Relaxed surfaces of Mg6B2N (P-6m2)

Miller indices refer to the conventional cell with roughly a = 3.1 Å, c = 32.5 Å. A slab's termination, or an adsorbate's site, needn't be the most stable one. Unless it was free, the lattice is the bulk crystal's, which may come from another functional.

A (0001) slab (4 B, 12 Mg and 2 N atoms), relaxed in PBEsol with the first 11 atoms held:
18
Lattice="3.1272 0 0 -1.5636 2.7083 0 0 0 44.4001" pbc="T T F"
Mg 0 1.806 12.425
Mg 1.564 0.903 15.034
Mg 0 1.806 17.644
Mg 1.564 0.903 20.263
Mg 0 1.806 22.908
Mg 1.564 0.903 25.689
N 0 1.806 26.628
Mg 0 0 27.808
B 1.564 0.903 29.718
B 0 1.806 29.708
Mg 0 0 31.464
Mg 0 1.806 7.205
Mg 1.564 0.903 9.837
B 1.564 0.903 33.221
B 0 1.806 33.219
Mg 0 0 35.065
N 0 1.806 36.329
Mg 1.564 0.903 37.188
